Relaxed structures from a DFT study of the reaction Ge (adatom) + In (top layer) → Ge (top layer) + In (adatom) (incorporation of an adatom) on clean InN(10-10)

They can include metastable forms and reference structures, such as a clean host or a free molecule. Learned potentials proposed many of the starting structures, and made any amorphous part.

A slab (GeH16In48N48), relaxed in r2SCAN+rVV10 with the first 48 atoms held:
113
Lattice="14.1508 0 0 0 11.4112 0 0 0 22.5" pbc="T T F"
H 0 5.147 6
H 3.538 5.147 6
H 7.075 5.147 6
H 10.613 5.147 6
H 0 10.852 6
H 3.538 10.852 6
H 7.075 10.852 6
H 10.613 10.852 6
H 0 2.487 6.701
H 3.538 2.487 6.701
H 7.075 2.487 6.701
H 10.613 2.487 6.701
H 0 8.193 6.701
H 3.538 8.193 6.701
H 7.075 8.193 6.701
H 10.613 8.193 6.701
In 0 0 7.658
In 3.538 0 7.658
In 7.075 0 7.658
In 10.613 0 7.658
N 0 2.165 7.658
N 3.538 2.165 7.658
N 7.075 2.165 7.658
N 10.613 2.165 7.658
In 0 5.706 7.658
In 3.538 5.706 7.658
In 7.075 5.706 7.658
In 10.613 5.706 7.658
N 0 7.87 7.658
N 3.538 7.87 7.658
N 7.075 7.87 7.658
N 10.613 7.87 7.658
In 1.769 2.853 8.68
In 5.307 2.853 8.68
In 8.844 2.853 8.68
In 12.382 2.853 8.68
N 1.769 5.018 8.68
N 5.307 5.018 8.68
N 8.844 5.018 8.68
N 12.382 5.018 8.68
In 1.769 8.558 8.68
In 5.307 8.558 8.68
In 8.844 8.558 8.68
In 12.382 8.558 8.68
N 1.769 10.723 8.68
N 5.307 10.723 8.68
N 8.844 10.723 8.68
N 12.382 10.723 8.68
N 1.772 2.141 10.713
N 5.281 2.128 10.694
N 8.87 2.128 10.695
N 12.38 2.141 10.713
In 5.261 5.682 10.692
In 8.89 5.682 10.692
N 1.775 7.827 10.713
N 5.303 7.848 10.71
N 8.848 7.848 10.71
N 12.377 7.827 10.712
In 1.765 11.364 10.738
In 5.281 11.363 10.726
In 8.869 11.364 10.726
In 12.386 11.364 10.738
In 1.774 5.649 10.764
In 12.378 5.65 10.764
In 7.074 2.788 11.647
N 7.075 4.944 11.597
In 0.001 2.839 11.721
In 3.536 2.85 11.717
In 10.615 2.85 11.716
In 0 8.543 11.716
In 3.533 8.543 11.728
In 10.618 8.544 11.728
In 7.075 8.606 11.667
N 7.075 10.741 11.738
N 0 4.998 11.81
N 0 10.701 11.774
N 3.532 10.7 11.783
N 10.619 10.701 11.783
N 3.578 5.013 11.861
N 10.574 5.013 11.861
In 7.074 5.748 13.505
N 7.074 2.13 13.732
N 0 2.116 13.812
N 3.542 2.157 13.814
N 10.609 2.158 13.814
N 0 7.816 13.809
N 3.576 7.803 13.837
N 10.576 7.804 13.836
N 7.075 7.857 13.762
In 7.075 11.379 13.837
In 0.001 5.667 13.928
In 0 11.362 13.89
In 3.523 11.388 13.883
In 10.627 11.388 13.883
In 3.577 5.665 13.974
In 10.575 5.667 13.973
In 5.329 2.859 14.647
In 8.82 2.865 14.636
In 1.755 2.986 14.62
In 12.397 2.987 14.619
In 1.776 8.688 14.593
In 12.376 8.69 14.593
In 5.314 8.758 14.59
In 8.836 8.758 14.588
N 1.773 10.719 14.831
N 12.378 10.721 14.831
N 5.315 10.789 14.829
N 8.836 10.789 14.828
N 1.801 5.02 14.887
N 12.351 5.021 14.887
N 5.603 4.99 14.967
N 8.549 4.991 14.966
Ge 7.076 5.112 16.248

A slab (GeH16In48N48), relaxed in r2SCAN+rVV10 with the first 48 atoms held:
113
Lattice="14.1508 0 0 0 11.4112 0 0 0 22.5" pbc="T T F"
H 0 5.147 6
H 3.538 5.147 6
H 7.075 5.147 6
H 10.613 5.147 6
H 0 10.852 6
H 3.538 10.852 6
H 7.075 10.852 6
H 10.613 10.852 6
H 0 2.487 6.701
H 3.538 2.487 6.701
H 7.075 2.487 6.701
H 10.613 2.487 6.701
H 0 8.193 6.701
H 3.538 8.193 6.701
H 7.075 8.193 6.701
H 10.613 8.193 6.701
In 0 0 7.658
In 3.538 0 7.658
In 7.075 0 7.658
In 10.613 0 7.658
N 0 2.165 7.658
N 3.538 2.165 7.658
N 7.075 2.165 7.658
N 10.613 2.165 7.658
In 0 5.706 7.658
In 3.538 5.706 7.658
In 7.075 5.706 7.658
In 10.613 5.706 7.658
N 0 7.87 7.658
N 3.538 7.87 7.658
N 7.075 7.87 7.658
N 10.613 7.87 7.658
In 1.769 2.853 8.68
In 5.307 2.853 8.68
In 8.844 2.853 8.68
In 12.382 2.853 8.68
N 1.769 5.018 8.68
N 5.307 5.018 8.68
N 8.844 5.018 8.68
N 12.382 5.018 8.68
In 1.769 8.558 8.68
In 5.307 8.558 8.68
In 8.844 8.558 8.68
In 12.382 8.558 8.68
N 1.769 10.723 8.68
N 5.307 10.723 8.68
N 8.844 10.723 8.68
N 12.382 10.723 8.68
N 1.784 2.15 10.714
N 5.307 2.13 10.688
N 8.829 2.15 10.714
N 12.382 2.131 10.707
In 1.776 5.645 10.739
In 8.838 5.645 10.739
In 5.306 5.663 10.725
In 12.382 5.654 10.747
N 1.765 7.821 10.688
N 5.307 7.835 10.699
N 8.848 7.821 10.688
N 12.382 7.832 10.704
In 1.763 11.38 10.732
In 5.306 11.369 10.726
In 8.851 11.38 10.732
In 12.382 11.356 10.739
In 0.005 2.849 11.699
In 7.037 2.803 11.75
In 10.608 2.849 11.699
In 0.005 8.536 11.697
In 10.608 8.536 11.697
In 3.53 8.585 11.664
In 7.083 8.585 11.664
N 3.534 10.727 11.746
N 7.079 10.727 11.746
In 3.576 2.803 11.75
N 0.008 5.004 11.785
N 3.565 4.97 11.784
N 7.048 4.97 11.783
N 10.605 5.004 11.785
N 0.003 10.694 11.764
N 10.61 10.694 11.764
N 3.443 7.858 13.695
N 7.171 7.858 13.695
N 0.004 2.124 13.783
N 3.617 2.081 13.809
N 6.996 2.081 13.808
N 10.609 2.124 13.783
In 3.459 5.729 13.807
In 7.154 5.729 13.805
N 10.616 7.802 13.787
N 14.148 7.802 13.787
In 0.017 5.645 13.914
In 10.596 5.645 13.914
In 3.578 11.301 13.883
In 7.036 11.301 13.883
In 10.617 11.381 13.874
In 14.147 11.381 13.874
In 1.821 2.927 14.539
In 8.792 2.927 14.538
In 12.382 8.697 14.539
In 1.739 8.751 14.541
In 8.875 8.751 14.541
In 12.382 2.995 14.554
In 5.307 8.421 14.611
N 1.808 4.957 14.843
N 8.804 4.957 14.843
N 12.382 5.015 14.842
N 5.307 10.503 14.782
N 12.382 10.719 14.812
N 1.768 10.768 14.834
N 8.845 10.768 14.834
N 5.307 5.957 15.013
In 5.307 2.637 15.068
Ge 5.314 5.057 16.573

A slab (GeH16In48N48), relaxed in r2SCAN+rVV10 with the first 48 atoms held:
113
Lattice="14.1508 0 0 0 11.4112 0 0 0 22.5" pbc="T T F"
H 0 5.147 6
H 3.538 5.147 6
H 7.075 5.147 6
H 10.613 5.147 6
H 0 10.852 6
H 3.538 10.852 6
H 7.075 10.852 6
H 10.613 10.852 6
H 0 2.487 6.701
H 3.538 2.487 6.701
H 7.075 2.487 6.701
H 10.613 2.487 6.701
H 0 8.193 6.701
H 3.538 8.193 6.701
H 7.075 8.193 6.701
H 10.613 8.193 6.701
In 0 0 7.658
In 3.538 0 7.658
In 7.075 0 7.658
In 10.613 0 7.658
N 0 2.165 7.658
N 3.538 2.165 7.658
N 7.075 2.165 7.658
N 10.613 2.165 7.658
In 0 5.706 7.658
In 3.538 5.706 7.658
In 7.075 5.706 7.658
In 10.613 5.706 7.658
N 0 7.87 7.658
N 3.538 7.87 7.658
N 7.075 7.87 7.658
N 10.613 7.87 7.658
In 1.769 2.853 8.68
In 5.307 2.853 8.68
In 8.844 2.853 8.68
In 12.382 2.853 8.68
N 1.769 5.018 8.68
N 5.307 5.018 8.68
N 8.844 5.018 8.68
N 12.382 5.018 8.68
In 1.769 8.558 8.68
In 5.307 8.558 8.68
In 8.844 8.558 8.68
In 12.382 8.558 8.68
N 1.769 10.723 8.68
N 5.307 10.723 8.68
N 8.844 10.723 8.68
N 12.382 10.723 8.68
N 1.769 2.131 10.705
N 5.301 2.13 10.704
N 8.844 2.128 10.698
N 12.387 2.13 10.704
In 1.769 5.659 10.744
In 5.306 5.669 10.731
In 8.844 5.673 10.717
In 12.383 5.669 10.731
N 1.769 7.835 10.706
N 5.325 7.842 10.705
N 8.844 7.84 10.698
N 12.363 7.842 10.705
In 1.769 11.356 10.738
In 5.304 11.355 10.737
In 8.844 11.357 10.732
In 12.385 11.355 10.737
In 7.076 2.809 11.694
In 10.613 2.809 11.694
In 0.001 2.851 11.696
In 3.536 2.851 11.696
In 3.548 8.541 11.7
In 14.141 8.541 11.7
In 7.104 8.577 11.733
In 10.585 8.577 11.733
N 3.546 5.006 11.783
N 7.094 4.968 11.757
N 10.595 4.968 11.757
N 14.142 5.006 11.783
N 0.002 10.697 11.764
N 3.536 10.697 11.764
N 7.075 10.731 11.765
N 10.614 10.731 11.765
N 3.541 2.116 13.779
N 7.09 2.103 13.798
N 10.598 2.103 13.798
N 14.148 2.116 13.779
In 6.994 5.734 13.773
In 10.694 5.734 13.773
N -0.001 7.82 13.792
N 3.538 7.82 13.792
N 7.09 7.85 13.768
N 10.598 7.85 13.769
In 3.54 5.668 13.907
In 14.148 5.668 13.907
In 7.124 11.304 13.904
In 10.564 11.305 13.904
In 3.544 11.367 13.876
In 14.145 11.367 13.876
In 1.769 2.988 14.549
In 5.308 2.98 14.55
In 12.38 2.98 14.55
In 1.769 8.714 14.546
In 5.324 8.711 14.539
In 12.364 8.712 14.539
In 8.844 2.941 14.569
N 1.769 5.008 14.838
N 5.338 5.006 14.841
N 12.351 5.006 14.841
N 8.844 10.587 14.822
N 1.769 10.736 14.817
N 5.31 10.735 14.819
N 12.378 10.735 14.819
N 8.844 5.047 14.879
In 8.844 8.493 15.037
Ge 8.845 5.998 16.493

A slab (GeH16In48N48), relaxed in r2SCAN+rVV10 with the first 48 atoms held:
113
Lattice="14.1508 0 0 0 11.4112 0 0 0 22.5" pbc="T T F"
H 0 5.147 6
H 3.538 5.147 6
H 7.075 5.147 6
H 10.613 5.147 6
H 0 10.852 6
H 3.538 10.852 6
H 7.075 10.852 6
H 10.613 10.852 6
H 0 2.487 6.701
H 3.538 2.487 6.701
H 7.075 2.487 6.701
H 10.613 2.487 6.701
H 0 8.193 6.701
H 3.538 8.193 6.701
H 7.075 8.193 6.701
H 10.613 8.193 6.701
In 0 0 7.658
In 3.538 0 7.658
In 7.075 0 7.658
In 10.613 0 7.658
N 0 2.165 7.658
N 3.538 2.165 7.658
N 7.075 2.165 7.658
N 10.613 2.165 7.658
In 0 5.706 7.658
In 3.538 5.706 7.658
In 7.075 5.706 7.658
In 10.613 5.706 7.658
N 0 7.87 7.658
N 3.538 7.87 7.658
N 7.075 7.87 7.658
N 10.613 7.87 7.658
In 1.769 2.853 8.68
In 5.307 2.853 8.68
In 8.844 2.853 8.68
In 12.382 2.853 8.68
N 1.769 5.018 8.68
N 5.307 5.018 8.68
N 8.844 5.018 8.68
N 12.382 5.018 8.68
In 1.769 8.558 8.68
In 5.307 8.558 8.68
In 8.844 8.558 8.68
In 12.382 8.558 8.68
N 1.769 10.723 8.68
N 5.307 10.723 8.68
N 8.844 10.723 8.68
N 12.382 10.723 8.68
N 1.768 2.12 10.713
N 5.319 2.126 10.697
N 8.841 2.126 10.708
N 12.367 2.139 10.718
In 12.385 5.646 10.741
In 1.753 5.665 10.729
In 5.304 5.669 10.722
In 8.86 5.664 10.726
N 1.772 7.845 10.71
N 5.301 7.847 10.707
N 8.842 7.842 10.705
N 12.388 7.83 10.704
In 1.767 11.35 10.748
In 5.306 11.362 10.732
In 8.848 11.363 10.725
In 12.383 11.371 10.735
In 3.544 2.854 11.648
In 14.145 2.842 11.712
In 7.091 2.867 11.683
In 10.589 2.855 11.747
N 3.532 4.999 11.739
N 7.079 5.011 11.732
In 7.072 8.531 11.704
In 10.621 8.526 11.701
In 14.147 8.545 11.712
In 3.536 8.554 11.712
N 0.005 4.996 11.779
N 10.611 5.009 11.773
N 3.549 10.715 11.799
N 7.086 10.698 11.779
N 10.603 10.684 11.762
N 14.143 10.7 11.781
N 0.039 2.112 13.802
N 10.544 2.132 13.81
N 3.703 2.163 13.817
N 6.898 2.185 13.81
In 3.51 5.635 13.837
In 7.123 5.589 13.838
N 0.008 7.816 13.804
N 3.556 7.786 13.803
N 7.05 7.764 13.796
N 10.616 7.805 13.794
In 7.016 11.409 13.829
In 10.635 11.396 13.819
In 0 5.65 13.901
In 10.601 5.619 13.897
In 3.574 11.376 13.913
In 14.147 11.368 13.895
Ge 5.305 2.972 14.261
N 5.302 4.702 14.547
In 1.811 2.977 14.586
In 12.365 2.96 14.557
In 8.831 8.616 14.551
In 1.781 8.7 14.567
In 5.308 8.696 14.566
In 12.385 8.695 14.572
N 1.787 5.001 14.839
N 8.836 4.984 14.831
N 12.384 4.988 14.823
N 1.788 10.735 14.816
N 8.818 10.696 14.829
N 12.356 10.729 14.841
N 5.335 10.712 14.875
In 8.807 2.913 14.968
In 8.801 0.343 16.782

A slab (GeH16In48N48), relaxed in r2SCAN+rVV10 with the first 48 atoms held:
113
Lattice="14.1508 0 0 0 11.4112 0 0 0 22.5" pbc="T T F"
H 0 5.147 6
H 3.538 5.147 6
H 7.075 5.147 6
H 10.613 5.147 6
H 0 10.852 6
H 3.538 10.852 6
H 7.075 10.852 6
H 10.613 10.852 6
H 0 2.487 6.701
H 3.538 2.487 6.701
H 7.075 2.487 6.701
H 10.613 2.487 6.701
H 0 8.193 6.701
H 3.538 8.193 6.701
H 7.075 8.193 6.701
H 10.613 8.193 6.701
In 0 0 7.658
In 3.538 0 7.658
In 7.075 0 7.658
In 10.613 0 7.658
N 0 2.165 7.658
N 3.538 2.165 7.658
N 7.075 2.165 7.658
N 10.613 2.165 7.658
In 0 5.706 7.658
In 3.538 5.706 7.658
In 7.075 5.706 7.658
In 10.613 5.706 7.658
N 0 7.87 7.658
N 3.538 7.87 7.658
N 7.075 7.87 7.658
N 10.613 7.87 7.658
In 1.769 2.853 8.68
In 5.307 2.853 8.68
In 8.844 2.853 8.68
In 12.382 2.853 8.68
N 1.769 5.018 8.68
N 5.307 5.018 8.68
N 8.844 5.018 8.68
N 12.382 5.018 8.68
In 1.769 8.558 8.68
In 5.307 8.558 8.68
In 8.844 8.558 8.68
In 12.382 8.558 8.68
N 1.769 10.723 8.68
N 5.307 10.723 8.68
N 8.844 10.723 8.68
N 12.382 10.723 8.68
N 1.771 2.117 10.715
N 5.305 2.129 10.698
N 8.845 2.131 10.716
N 12.378 2.128 10.715
In 1.751 5.667 10.73
In 5.291 5.673 10.719
In 8.875 5.666 10.724
In 12.385 5.652 10.744
N 1.772 7.849 10.713
N 5.289 7.846 10.704
N 8.859 7.841 10.704
N 12.383 7.836 10.709
In 5.276 11.368 10.708
In 8.878 11.367 10.714
In 1.772 11.347 10.758
In 12.378 11.358 10.756
In 7.073 2.889 11.636
In 0 2.841 11.722
In 10.616 2.841 11.73
In 3.535 2.855 11.668
N 7.079 5.025 11.73
In 7.075 8.51 11.675
In 10.624 8.549 11.716
In 14.148 8.54 11.724
In 3.532 8.555 11.721
N 7.073 10.675 11.679
N 0.003 4.998 11.785
N 3.53 5.001 11.752
N 10.614 4.997 11.79
N -0.001 10.698 11.792
N 3.565 10.721 11.846
N 10.593 10.709 11.829
In 7.045 11.406 13.656
N 0.036 2.111 13.813
N 10.553 2.107 13.828
N 3.727 2.16 13.842
N 6.904 2.179 13.803
In 3.505 5.642 13.844
In 7.101 5.643 13.822
N 0.011 7.815 13.817
N 3.557 7.802 13.819
N 7.057 7.797 13.78
N 10.604 7.834 13.812
In 0.002 5.649 13.906
In 10.618 5.662 13.903
In 0.003 11.367 13.905
In 3.604 11.381 13.965
In 10.575 11.368 13.95
Ge 5.31 2.987 14.302
In 1.812 2.967 14.613
In 8.796 3.007 14.611
In 12.378 2.96 14.594
N 5.312 4.721 14.558
In 1.773 8.698 14.605
In 5.312 8.675 14.573
In 8.827 8.665 14.569
In 12.391 8.692 14.604
N 1.788 4.998 14.844
N 8.822 5.035 14.842
N 12.38 4.993 14.833
N 1.808 10.742 14.838
N 5.449 10.724 14.942
N 8.685 10.743 14.902
N 12.365 10.727 14.853
In 7.094 11.073 16.703

A slab (GeH16In48N48), relaxed in r2SCAN+rVV10 with the first 48 atoms held:
113
Lattice="14.1508 0 0 0 11.4112 0 0 0 22.5" pbc="T T F"
H 0 5.147 6
H 3.538 5.147 6
H 7.075 5.147 6
H 10.613 5.147 6
H 0 10.852 6
H 3.538 10.852 6
H 7.075 10.852 6
H 10.613 10.852 6
H 0 2.487 6.701
H 3.538 2.487 6.701
H 7.075 2.487 6.701
H 10.613 2.487 6.701
H 0 8.193 6.701
H 3.538 8.193 6.701
H 7.075 8.193 6.701
H 10.613 8.193 6.701
In 0 0 7.658
In 3.538 0 7.658
In 7.075 0 7.658
In 10.613 0 7.658
N 0 2.165 7.658
N 3.538 2.165 7.658
N 7.075 2.165 7.658
N 10.613 2.165 7.658
In 0 5.706 7.658
In 3.538 5.706 7.658
In 7.075 5.706 7.658
In 10.613 5.706 7.658
N 0 7.87 7.658
N 3.538 7.87 7.658
N 7.075 7.87 7.658
N 10.613 7.87 7.658
In 1.769 2.853 8.68
In 5.307 2.853 8.68
In 8.844 2.853 8.68
In 12.382 2.853 8.68
N 1.769 5.018 8.68
N 5.307 5.018 8.68
N 8.844 5.018 8.68
N 12.382 5.018 8.68
In 1.769 8.558 8.68
In 5.307 8.558 8.68
In 8.844 8.558 8.68
In 12.382 8.558 8.68
N 1.769 10.723 8.68
N 5.307 10.723 8.68
N 8.844 10.723 8.68
N 12.382 10.723 8.68
N 1.794 2.136 10.714
N 5.307 2.125 10.688
N 8.819 2.136 10.714
N 12.382 2.134 10.713
In 12.382 5.649 10.741
In 1.759 5.655 10.73
In 5.306 5.661 10.725
In 8.854 5.655 10.73
N 1.765 7.839 10.706
N 5.307 7.84 10.702
N 8.848 7.839 10.706
N 12.382 7.834 10.707
In 1.773 11.37 10.735
In 5.306 11.368 10.721
In 8.84 11.37 10.735
In 12.382 11.365 10.741
In 0.015 2.841 11.701
In 10.598 2.841 11.701
In 3.579 2.869 11.722
In 7.034 2.869 11.722
N 3.532 5.019 11.74
N 7.081 5.019 11.74
In 3.537 8.524 11.699
In 7.076 8.524 11.699
In 10.615 8.553 11.7
In 14.149 8.553 11.7
N 0 4.996 11.771
N 10.613 4.996 11.771
N 0.006 10.707 11.774
N 3.552 10.685 11.771
N 7.061 10.685 11.771
N 10.607 10.707 11.774
In 3.531 0.018 13.82
In 7.082 0.017 13.819
N 0.03 2.116 13.797
N 10.583 2.116 13.797
N 3.69 2.176 13.805
N 6.923 2.176 13.805
N 0.011 7.817 13.79
N 3.562 7.775 13.803
N 7.051 7.775 13.803
N 10.602 7.817 13.79
In 3.566 5.587 13.86
In 7.047 5.587 13.86
In 0.012 5.652 13.888
In 10.601 5.652 13.888
In 0.009 11.37 13.891
In 10.605 11.37 13.891
In 1.834 2.981 14.538
In 8.779 2.98 14.538
In 12.382 2.988 14.542
In 1.787 8.696 14.541
In 5.307 8.693 14.532
In 8.826 8.696 14.541
In 12.382 8.694 14.547
N 5.307 4.646 14.561
Ge 5.307 2.832 14.811
N 1.787 5.004 14.817
N 8.826 5.004 14.817
N 12.382 5.011 14.812
N 1.809 10.726 14.812
N 8.804 10.727 14.812
N 12.382 10.718 14.819
N 5.307 10.734 14.869
In 5.311 0.468 16.83

A slab (GeH16In48N48), relaxed in r2SCAN+rVV10 with the first 48 atoms held:
113
Lattice="14.1508 0 0 0 11.4112 0 0 0 22.5" pbc="T T F"
H 0 5.147 6
H 3.538 5.147 6
H 7.075 5.147 6
H 10.613 5.147 6
H 0 10.852 6
H 3.538 10.852 6
H 7.075 10.852 6
H 10.613 10.852 6
H 0 2.487 6.701
H 3.538 2.487 6.701
H 7.075 2.487 6.701
H 10.613 2.487 6.701
H 0 8.193 6.701
H 3.538 8.193 6.701
H 7.075 8.193 6.701
H 10.613 8.193 6.701
In 0 0 7.658
In 3.538 0 7.658
In 7.075 0 7.658
In 10.613 0 7.658
N 0 2.165 7.658
N 3.538 2.165 7.658
N 7.075 2.165 7.658
N 10.613 2.165 7.658
In 0 5.706 7.658
In 3.538 5.706 7.658
In 7.075 5.706 7.658
In 10.613 5.706 7.658
N 0 7.87 7.658
N 3.538 7.87 7.658
N 7.075 7.87 7.658
N 10.613 7.87 7.658
In 1.769 2.853 8.68
In 5.307 2.853 8.68
In 8.844 2.853 8.68
In 12.382 2.853 8.68
N 1.769 5.018 8.68
N 5.307 5.018 8.68
N 8.844 5.018 8.68
N 12.382 5.018 8.68
In 1.769 8.558 8.68
In 5.307 8.558 8.68
In 8.844 8.558 8.68
In 12.382 8.558 8.68
N 1.769 10.723 8.68
N 5.307 10.723 8.68
N 8.844 10.723 8.68
N 12.382 10.723 8.68
N 1.771 2.129 10.716
N 5.308 2.125 10.696
N 8.826 2.119 10.705
N 12.4 2.13 10.704
In 1.749 5.663 10.746
In 5.312 5.669 10.742
In 8.828 5.682 10.703
In 12.412 5.669 10.714
N 1.769 7.839 10.713
N 5.309 7.843 10.714
N 12.384 7.841 10.71
N 8.839 7.852 10.714
In 8.83 11.349 10.735
In 1.77 11.351 10.742
In 5.305 11.352 10.735
In 12.397 11.36 10.731
In 10.611 2.804 11.673
In 0.008 2.853 11.718
In 3.544 2.855 11.667
In 7.067 2.861 11.663
N 10.612 4.961 11.668
In 0.001 8.538 11.73
In 3.538 8.548 11.723
In 7.071 8.545 11.733
In 10.616 8.576 11.694
N 3.533 5.001 11.764
N 7.101 5.009 11.804
N 14.131 5.012 11.839
N 0.003 10.695 11.777
N 3.542 10.713 11.791
N 7.067 10.708 11.795
N 10.614 10.721 11.755
In 10.607 5.676 13.655
N 0.034 2.136 13.812
N 10.573 2.13 13.772
N 3.725 2.179 13.834
N 6.902 2.187 13.832
N 3.547 7.784 13.817
N 7.081 7.777 13.835
N 10.604 7.823 13.788
N 14.142 7.81 13.834
In 3.498 5.638 13.862
In 7.146 5.636 13.913
In 0.007 11.377 13.877
In 3.575 11.377 13.9
In 7.034 11.382 13.897
In 10.61 11.378 13.857
In 14.117 5.657 13.969
Ge 5.309 2.993 14.322
In 8.801 2.928 14.609
In 12.374 2.93 14.572
In 1.825 2.96 14.628
N 5.322 4.729 14.596
In 1.777 8.705 14.593
In 5.307 8.684 14.59
In 8.839 8.731 14.589
In 12.375 8.726 14.584
N 1.787 10.748 14.808
N 8.83 10.772 14.807
N 12.375 10.757 14.821
N 1.762 4.993 14.867
N 8.966 4.996 14.919
N 12.24 5 14.922
N 5.309 10.701 14.865
In 10.669 5.401 16.684

A slab (GeH16In48N48), relaxed in r2SCAN+rVV10 with the first 48 atoms held:
113
Lattice="14.1508 0 0 0 11.4112 0 0 0 22.5" pbc="T T F"
H 0 5.147 6
H 3.538 5.147 6
H 7.075 5.147 6
H 10.613 5.147 6
H 0 10.852 6
H 3.538 10.852 6
H 7.075 10.852 6
H 10.613 10.852 6
H 0 2.487 6.701
H 3.538 2.487 6.701
H 7.075 2.487 6.701
H 10.613 2.487 6.701
H 0 8.193 6.701
H 3.538 8.193 6.701
H 7.075 8.193 6.701
H 10.613 8.193 6.701
In 0 0 7.658
In 3.538 0 7.658
In 7.075 0 7.658
In 10.613 0 7.658
N 0 2.165 7.658
N 3.538 2.165 7.658
N 7.075 2.165 7.658
N 10.613 2.165 7.658
In 0 5.706 7.658
In 3.538 5.706 7.658
In 7.075 5.706 7.658
In 10.613 5.706 7.658
N 0 7.87 7.658
N 3.538 7.87 7.658
N 7.075 7.87 7.658
N 10.613 7.87 7.658
In 1.769 2.853 8.68
In 5.307 2.853 8.68
In 8.844 2.853 8.68
In 12.382 2.853 8.68
N 1.769 5.018 8.68
N 5.307 5.018 8.68
N 8.844 5.018 8.68
N 12.382 5.018 8.68
In 1.769 8.558 8.68
In 5.307 8.558 8.68
In 8.844 8.558 8.68
In 12.382 8.558 8.68
N 1.769 10.723 8.68
N 5.307 10.723 8.68
N 8.844 10.723 8.68
N 12.382 10.723 8.68
N 1.769 2.127 10.715
N 5.304 2.121 10.692
N 8.84 2.12 10.707
N 12.389 2.132 10.707
In 1.752 5.667 10.735
In 5.305 5.679 10.725
In 8.851 5.681 10.71
In 12.393 5.662 10.732
N 1.772 7.843 10.711
N 8.84 7.85 10.711
N 12.375 7.837 10.711
N 5.316 7.85 10.716
In 5.304 11.35 10.732
In 8.843 11.348 10.737
In 1.767 11.351 10.741
In 12.388 11.359 10.735
In 0.001 2.849 11.717
In 7.071 2.845 11.651
In 10.613 2.823 11.699
In 3.541 2.858 11.654
N 10.6 4.981 11.745
In 14.147 8.542 11.717
In 3.54 8.551 11.716
In 7.085 8.554 11.736
In 10.607 8.556 11.723
N 3.537 5.003 11.754
N 7.094 4.993 11.753
N 14.145 5.005 11.801
N 0 10.698 11.773
N 3.542 10.714 11.788
N 7.07 10.715 11.788
N 10.614 10.709 11.768
N 0.034 2.12 13.807
N 10.59 2.13 13.794
N 3.718 2.176 13.824
N 6.887 2.182 13.816
In 7.084 5.642 13.811
In 10.653 5.654 13.788
N 0.01 7.817 13.812
N 3.55 7.787 13.809
N 7.089 7.784 13.831
N 10.58 7.814 13.812
In 3.499 5.642 13.851
In 14.147 5.659 13.928
In 3.574 11.376 13.896
In 7.033 11.373 13.889
In 10.62 11.37 13.87
In 14.149 11.368 13.881
Ge 5.299 2.993 14.298
In 8.793 2.848 14.645
In 1.815 2.964 14.6
In 12.389 2.974 14.591
N 5.313 4.726 14.593
In 1.78 8.715 14.576
In 5.312 8.687 14.577
In 12.375 8.692 14.573
In 8.838 8.725 14.708
N 12.379 10.723 14.823
N 1.788 10.754 14.808
N 8.826 10.786 14.812
N 1.78 4.99 14.853
N 8.846 4.952 14.874
N 12.345 5.014 14.868
N 5.307 10.701 14.863
In 9.169 6.045 16.732

A slab (GeH16In48N48), relaxed in r2SCAN+rVV10 with the first 48 atoms held:
113
Lattice="14.1508 0 0 0 11.4112 0 0 0 22.5" pbc="T T F"
H 0 5.147 6
H 3.538 5.147 6
H 7.075 5.147 6
H 10.613 5.147 6
H 0 10.852 6
H 3.538 10.852 6
H 7.075 10.852 6
H 10.613 10.852 6
H 0 2.487 6.701
H 3.538 2.487 6.701
H 7.075 2.487 6.701
H 10.613 2.487 6.701
H 0 8.193 6.701
H 3.538 8.193 6.701
H 7.075 8.193 6.701
H 10.613 8.193 6.701
In 0 0 7.658
In 3.538 0 7.658
In 7.075 0 7.658
In 10.613 0 7.658
N 0 2.165 7.658
N 3.538 2.165 7.658
N 7.075 2.165 7.658
N 10.613 2.165 7.658
In 0 5.706 7.658
In 3.538 5.706 7.658
In 7.075 5.706 7.658
In 10.613 5.706 7.658
N 0 7.87 7.658
N 3.538 7.87 7.658
N 7.075 7.87 7.658
N 10.613 7.87 7.658
In 1.769 2.853 8.68
In 5.307 2.853 8.68
In 8.844 2.853 8.68
In 12.382 2.853 8.68
N 1.769 5.018 8.68
N 5.307 5.018 8.68
N 8.844 5.018 8.68
N 12.382 5.018 8.68
In 1.769 8.558 8.68
In 5.307 8.558 8.68
In 8.844 8.558 8.68
In 12.382 8.558 8.68
N 1.769 10.723 8.68
N 5.307 10.723 8.68
N 8.844 10.723 8.68
N 12.382 10.723 8.68
N 1.788 2.119 10.704
N 5.305 2.126 10.697
N 8.842 2.129 10.717
N 12.364 2.13 10.705
In 1.785 5.682 10.703
In 5.301 5.669 10.743
In 8.864 5.663 10.746
In 12.352 5.669 10.714
N 5.304 7.843 10.714
N 8.844 7.839 10.713
N 12.38 7.841 10.71
N 1.774 7.852 10.714
In 1.783 11.349 10.735
In 5.308 11.353 10.735
In 8.843 11.352 10.741
In 12.367 11.36 10.732
In 0.003 2.803 11.674
In 3.544 2.861 11.664
In 7.069 2.855 11.666
In 10.606 2.853 11.718
N 0.001 4.96 11.667
In 3.542 8.545 11.732
In 7.076 8.548 11.721
In 10.612 8.539 11.729
In 14.148 8.576 11.694
N 3.512 5.009 11.804
N 7.08 5.001 11.764
N 10.633 5.013 11.839
N -0.001 10.722 11.757
N 3.546 10.709 11.796
N 7.071 10.713 11.79
N 10.61 10.696 11.777
In 0.007 5.674 13.654
N 0.042 2.132 13.774
N 10.58 2.138 13.812
N 3.71 2.189 13.833
N 6.888 2.181 13.835
N 0.008 7.822 13.787
N 3.535 7.776 13.834
N 7.067 7.786 13.816
N 10.62 7.811 13.833
In 3.466 5.637 13.914
In 7.116 5.64 13.863
In 0.005 11.38 13.859
In 3.577 11.384 13.898
In 7.037 11.379 13.899
In 10.608 11.38 13.877
In 10.647 5.658 13.97
Ge 5.304 2.995 14.319
In 1.814 2.93 14.62
In 12.393 2.933 14.571
In 8.788 2.962 14.627
N 5.292 4.731 14.595
In 1.775 8.729 14.581
In 5.306 8.686 14.588
In 8.836 8.71 14.59
In 12.388 8.727 14.581
N 1.783 10.768 14.807
N 8.826 10.752 14.806
N 12.389 10.758 14.821
N 1.646 5 14.919
N 8.851 4.994 14.866
N 12.524 5.002 14.921
N 5.304 10.703 14.865
In 14.101 5.415 16.681
